Relaxed point defects in AgInP2O7 (P21/c)

Each is one defect in a periodic cell, named by the atoms that it adds and removes. Nearby atoms may have rearranged, and its site needn't be the most stable one. Unless it was free, the lattice is the bulk crystal's, which may come from another functional.

One Ag vacancy (Ag11In12O84P24, net moment 1 μB), relaxed in r2SCAN:
131
Lattice="7.5043 -8.302 0.0077 3.8134 -16.604 9.1497 3.6909 -16.604 -9.1421" pbc="T T T"
O 8.123 -22.058 -8.618
O 9.769 -23.94 -8.267
In 8.518 -24.907 -6.854
Ag 8.53 -20.482 -6.447
O 10.199 -25.643 -5.863
O 6.35 -19.97 -5.795
O 4.739 -14.161 -5.687
O 8.31 -23.168 -5.586
O 3.251 -11.471 -5.601
O 10.784 -28.105 -5.549
O 7.408 -17.707 -5.4
O 4.954 -17.955 -5.192
P 10.909 -26.659 -5.033
P 6.354 -18.675 -4.957
P 12.406 -31.1 -4.237
P 4.893 -14.473 -4.229
P 7.877 -23.125 -4.136
P 7.868 -14.815 -4.134
O 6.317 -23.521 -4.014
O 6.313 -15.209 -4.025
O 11.389 -32.095 -3.77
O 3.891 -15.482 -3.756
O 8.007 -21.692 -3.608
O 2.931 -9.975 -3.636
O 6.536 -27.23 -3.475
O 10.539 -26.646 -3.549
O 6.485 -18.945 -3.464
O 4.921 -21.516 -3.394
O 4.923 -13.218 -3.332
O 8.493 -24.171 -3.228
O 8.48 -15.852 -3.208
Ag 10.226 -20.999 -2.772
Ag 10.241 -29.29 -2.745
In 10.315 -24.881 -2.353
In 2.808 -8.257 -2.358
In 6.622 -28.989 -2.292
In 6.619 -20.699 -2.283
In 6.625 -12.399 -2.266
Ag 6.693 -16.847 -1.882
Ag 6.708 -25.107 -1.805
O 0.975 -3.431 -1.46
O 8.461 -28.315 -1.42
O 8.445 -20.002 -1.418
O 11.999 -33.952 -1.213
O 10.388 -31.368 -1.178
O 10.384 -23.121 -1.154
O 4.505 -17.336 -1.184
O 4.492 -9.064 -1.229
O 2.914 -6.498 -1.176
O 8.926 -25.842 -0.997
O 6.531 -22.422 -1.006
O 8.93 -17.533 -1.004
O 6.506 -14.135 -0.984
O 13.059 -36.215 -0.851
O 5.55 -19.616 -0.842
O 5.545 -11.336 -0.827
O 10.62 -27.662 -0.578
O 3.109 -11.074 -0.601
P 9.058 -27.279 -0.484
P 9.058 -18.97 -0.491
P 12.031 -35.237 -0.369
P 4.53 -18.631 -0.359
P 4.524 -10.338 -0.373
P 10.569 -31.14 0.321
P 10.547 -22.846 0.327
P 3.041 -6.234 0.315
P 13.496 -39.099 0.433
P 6.034 -22.484 0.428
O 11.993 -30.371 0.481
P 6.024 -14.209 0.45
O 4.461 -13.82 0.522
O 9.586 -30.119 0.808
O 9.542 -21.839 0.8
O 1.99 -5.273 0.78
O 6.161 -23.918 0.949
O 1.077 -2.499 0.916
O 8.589 -27.353 0.954
O 8.601 -19.034 0.954
O 6.148 -15.648 0.963
O 12.186 -34.988 1.118
O 10.661 -32.418 1.119
O 4.667 -18.388 1.133
O 4.648 -10.074 1.114
O 10.572 -24.123 1.184
O 3.091 -7.514 1.161
O 14.111 -38.075 1.371
O 6.633 -21.448 1.367
O 6.612 -13.179 1.395
Ag 8.358 -24.638 1.777
Ag 8.394 -16.322 1.818
In 8.451 -29.099 2.22
In 8.459 -20.757 2.229
In 8.455 -12.462 2.232
In 12.239 -33.208 2.288
In 4.761 -16.618 2.307
Ag 4.823 -20.52 2.711
Ag 4.868 -12.134 2.723
O 6.584 -25.599 3.148
O 6.587 -17.316 3.168
O 10.149 -28.257 3.347
O 10.153 -19.952 3.35
O 8.586 -22.519 3.406
O 8.582 -14.229 3.419
O 12.142 -31.481 3.573
O 7.065 -19.79 3.577
O 4.616 -14.89 3.57
O 3.645 -9.343 3.686
O 11.19 -25.987 3.751
O 8.756 -26.247 3.969
O 8.746 -17.957 3.997
P 7.195 -26.641 4.065
P 7.19 -18.353 4.095
P 10.167 -26.985 4.209
P 2.671 -10.361 4.183
P 8.71 -22.778 4.895
P 4.172 -14.819 5.018
O 10.115 -23.512 5.137
O 7.678 -23.759 5.358
O 11.814 -29.982 5.527
O 6.738 -18.285 5.539
O 4.303 -13.376 5.515
O 10.29 -27.256 5.692
O 8.73 -21.487 5.733
O 4.786 -15.844 5.946
Ag 6.543 -20.991 6.378
In 6.605 -16.549 6.82
Ag 10.553 -25.023 7.527
O 10.269 -22.399 8.129
O 5.232 -17.57 8.113
O 6.935 -19.375 8.554
P 5.365 -18.995 8.643

Si in place of one P atom (Ag8In8O56P15Si, charge -1), loosely relaxed in r2SCAN:
88
Lattice="-3.8134 0 -9.1497 7.5043 -8.302 0.0077 -7.5043 -8.302 -0.0077" pbc="T T T"
P -0.79 -6.266 -8.788
P -8.294 -6.231 -8.81
P -5.335 -14.219 -8.674
P -5.339 -5.895 -8.671
O -6.892 -5.491 -8.555
O 0.614 -5.526 -8.554
O -1.819 -13.549 -8.348
O -1.817 -5.296 -8.312
O -2.754 -10.776 -8.192
O 2.29 -7.361 -8.179
O -5.217 -7.33 -8.152
O -2.805 -2.463 -8.095
O -6.642 -10.067 -7.995
O 0.798 -10.116 -8.023
O -0.759 -7.555 -7.954
O -8.268 -7.515 -7.982
O -4.715 -4.875 -7.754
O -4.721 -13.206 -7.738
Ag -10.522 -8.359 -7.693
Ag -3.01 -8.012 -7.393
In -2.898 -12.497 -6.9
In -2.885 -4.149 -6.902
In 0.925 -8.367 -6.84
In -6.612 -8.319 -6.827
Ag -6.483 -12.165 -6.335
Ag 1.025 -12.224 -6.299
O 2.716 -9.079 -5.955
O -4.772 -8.999 -5.957
O -1.221 -11.675 -5.783
O -2.76 -14.223 -5.695
O -2.787 -5.919 -5.703
O -1.195 -3.368 -5.742
O -4.265 -11.467 -5.577
O 0.785 -6.658 -5.579
O -6.78 -6.573 -5.579
O -4.277 -3.227 -5.487
O -7.689 -9.383 -5.383
O -0.145 -9.431 -5.385
O -2.582 -9.643 -5.193
P -4.139 -10.033 -5.056
O -2.608 -1.37 -5.147
P 3.349 -10.075 -5.018
P -1.191 -10.399 -4.935
P -1.193 -2.083 -4.908
P -2.643 -14.5 -4.219
P -2.631 -6.207 -4.225
P 0.325 -6.559 -4.142
P -7.189 -6.519 -4.12
O -1.234 -15.227 -3.971
O -1.229 -6.97 -4.041
O 3.842 -7.193 -3.76
O -3.651 -7.193 -3.75
O 0.427 -5.113 -3.682
O 0.428 -13.377 -3.611
O -4.556 -9.976 -3.608
O 2.905 -9.985 -3.573
O -1.089 -10.663 -3.453
O -2.63 -13.227 -3.358
O -2.57 -4.941 -3.367
O -1.072 -2.337 -3.425
O 0.946 -7.557 -3.188
O -6.523 -7.526 -3.229
Ag -4.821 -4.421 -2.828
Ag 2.681 -4.35 -2.744
In -4.736 -8.275 -2.29
In 2.774 -8.261 -2.319
In -0.874 -4.118 -2.257
In -0.944 -12.406 -2.247
Ag -0.821 -8.495 -1.726
Ag -0.755 -0.321 -1.688
O 0.921 -3.505 -1.472
O 0.905 -11.712 -1.421
O -3.007 -9.056 -1.177
O 4.463 -9.086 -1.195
O -4.584 -6.47 -1.151
O 2.901 -6.528 -1.121
O -1.077 -14.131 -0.966
O 1.392 -9.253 -0.978
O -6.12 -9.178 -1.002
O -1.088 -5.854 -0.968
O -1.893 -11.283 -0.776
O -2.026 -3.072 -0.836
O -4.34 -11.084 -0.55
O 3.064 -11.09 -0.585
P 1.511 -10.697 -0.483
Si 1.525 -2.413 -0.468
P 4.48 -10.372 -0.36
P -2.984 -10.347 -0.333

Si in place of one P atom (Ag8In8O56P15Si, charge +1), loosely relaxed in r2SCAN:
88
Lattice="-3.8134 0 -9.1497 7.5043 -8.302 0.0077 -7.5043 -8.302 -0.0077" pbc="T T T"
P -8.327 -6.267 -8.815
P -0.796 -6.252 -8.78
P -5.316 -14.23 -8.686
P -5.345 -5.922 -8.676
O -6.906 -5.552 -8.565
O 0.626 -5.544 -8.575
O -1.828 -13.574 -8.33
O -1.788 -5.249 -8.293
O -2.732 -10.766 -8.169
O 2.329 -7.365 -8.175
O -5.187 -7.333 -8.116
O -2.805 -2.421 -8.108
O 0.829 -10.119 -8.02
O -6.653 -10.049 -8.003
O -8.312 -7.569 -8.002
O -0.772 -7.545 -7.953
O -4.729 -13.191 -7.753
O -4.754 -4.842 -7.785
Ag -10.481 -8.428 -7.55
Ag -2.971 -8.03 -7.287
In -2.9 -12.493 -6.897
In -2.907 -4.147 -6.897
In 0.944 -8.354 -6.839
In -6.605 -8.3 -6.805
Ag 0.96 -12.232 -6.476
Ag -6.517 -12.14 -6.506
O 2.78 -9.063 -5.98
O -4.77 -8.991 -5.915
O -1.179 -11.689 -5.769
O -2.776 -14.196 -5.664
O -2.806 -5.922 -5.721
O -1.174 -3.38 -5.749
O -4.288 -11.478 -5.589
O 0.819 -6.643 -5.566
O -6.86 -6.532 -5.606
O -4.298 -3.227 -5.51
O -7.696 -9.382 -5.392
O -0.138 -9.42 -5.391
O -2.578 -9.674 -5.194
O -2.598 -1.409 -5.091
P -4.141 -10.059 -5.045
P 3.348 -10.089 -5.014
P -1.17 -10.399 -4.935
P -1.168 -2.1 -4.9
P -2.687 -14.478 -4.188
P -2.64 -6.198 -4.24
O -1.219 -6.922 -4.057
P 0.346 -6.551 -4.136
P -7.217 -6.49 -4.129
O -1.269 -15.172 -3.915
O -3.634 -7.2 -3.755
O 3.797 -7.179 -3.746
O 0.44 -13.359 -3.603
O -4.538 -10.024 -3.583
O 2.865 -9.989 -3.585
O 0.494 -5.122 -3.628
O -1.075 -10.647 -3.443
O -2.597 -4.924 -3.382
O -0.996 -2.368 -3.419
O -2.721 -13.202 -3.306
O -6.538 -7.53 -3.283
O 0.903 -7.598 -3.181
Ag -4.802 -4.426 -2.715
Ag 2.714 -4.34 -2.543
In -4.756 -8.267 -2.331
In 2.754 -8.27 -2.303
In -0.876 -4.152 -2.254
In -0.924 -12.407 -2.242
Ag -0.881 -8.517 -1.927
Ag -0.775 -0.361 -1.78
O 0.928 -11.734 -1.392
O 0.973 -3.569 -1.423
O 4.474 -9.07 -1.192
O -2.968 -9.02 -1.193
O -4.625 -6.484 -1.16
O -6.159 -9.181 -1.063
O 2.854 -6.497 -1.121
O -1.059 -14.141 -0.978
O 1.374 -9.259 -0.979
O -1.085 -5.889 -0.973
O -2.004 -3.056 -0.854
O -1.876 -11.263 -0.784
O 3.08 -11.076 -0.582
O -4.326 -11.035 -0.597
P 1.518 -10.69 -0.466
Si 1.541 -2.38 -0.48
P 4.496 -10.364 -0.362
P -2.951 -10.313 -0.347

Si in place of one P atom (Ag8In8O56P15Si, atomic moments summing to 1 μB), loosely relaxed in r2SCAN:
88
Lattice="-3.8134 0 -9.1497 7.5043 -8.302 0.0077 -7.5043 -8.302 -0.0077" pbc="T T T"
P -8.312 -6.253 -8.812
P -0.783 -6.247 -8.788
P -5.317 -14.215 -8.68
P -5.343 -5.916 -8.673
O -6.899 -5.527 -8.56
O 0.629 -5.524 -8.568
O -1.824 -13.563 -8.34
O -1.794 -5.259 -8.311
O -2.737 -10.77 -8.183
O 2.317 -7.355 -8.177
O -5.212 -7.342 -8.138
O -2.816 -2.456 -8.119
O -6.669 -10.063 -7.998
O 0.82 -10.109 -8.024
O -8.3 -7.545 -7.991
O -0.757 -7.54 -7.966
O -4.727 -4.875 -7.767
O -4.715 -13.194 -7.745
Ag -10.53 -8.44 -7.652
Ag -3.003 -8.037 -7.377
In -2.894 -12.489 -6.901
In -2.897 -4.167 -6.89
In 0.929 -8.354 -6.842
In -6.617 -8.315 -6.814
Ag -6.491 -12.156 -6.392
Ag 1 -12.226 -6.363
O 2.75 -9.072 -5.982
O -4.793 -9.009 -5.92
O -1.211 -11.674 -5.773
O -1.197 -3.376 -5.751
O -2.762 -14.197 -5.672
O -2.792 -5.935 -5.714
O -4.273 -11.483 -5.57
O -6.833 -6.56 -5.588
O 0.813 -6.649 -5.566
O -4.283 -3.225 -5.503
O -7.692 -9.389 -5.378
O -0.151 -9.417 -5.387
O -2.59 -9.653 -5.191
O -2.603 -1.384 -5.125
P -4.146 -10.053 -5.045
P 3.348 -10.079 -5.022
P -1.189 -10.392 -4.934
P -1.186 -2.098 -4.904
P -2.675 -14.483 -4.199
P -2.63 -6.21 -4.235
P 0.346 -6.553 -4.133
P -7.211 -6.502 -4.12
O -1.213 -6.94 -4.045
O -1.261 -15.19 -3.928
O -3.632 -7.209 -3.754
O 3.805 -7.18 -3.76
O 0.427 -13.362 -3.611
O -4.546 -10.018 -3.583
O 2.883 -9.98 -3.586
O 0.48 -5.114 -3.646
O -1.092 -10.651 -3.447
O -2.586 -4.938 -3.378
O -1.043 -2.362 -3.422
O -2.702 -13.21 -3.317
O 0.931 -7.573 -3.174
O -6.534 -7.523 -3.25
Ag -4.816 -4.422 -2.785
Ag 2.707 -4.316 -2.604
In -4.741 -8.266 -2.311
In 2.768 -8.266 -2.307
In -0.89 -4.143 -2.262
In -0.927 -12.398 -2.245
Ag -0.845 -8.501 -1.824
Ag -0.77 -0.324 -1.748
O 0.963 -3.555 -1.456
O 0.921 -11.714 -1.413
O 4.471 -9.078 -1.198
O -2.992 -9.04 -1.187
O -4.606 -6.48 -1.155
O 2.888 -6.491 -1.131
O -1.062 -14.126 -0.973
O 1.394 -9.251 -0.973
O -6.133 -9.186 -1.035
O -1.085 -5.873 -0.97
O -1.88 -11.27 -0.775
O -2.004 -3.061 -0.84
O -4.326 -11.074 -0.59
O 3.079 -11.083 -0.583
P 1.522 -10.691 -0.476
Si 1.544 -2.4 -0.483
P 4.494 -10.365 -0.362
P -2.965 -10.328 -0.34
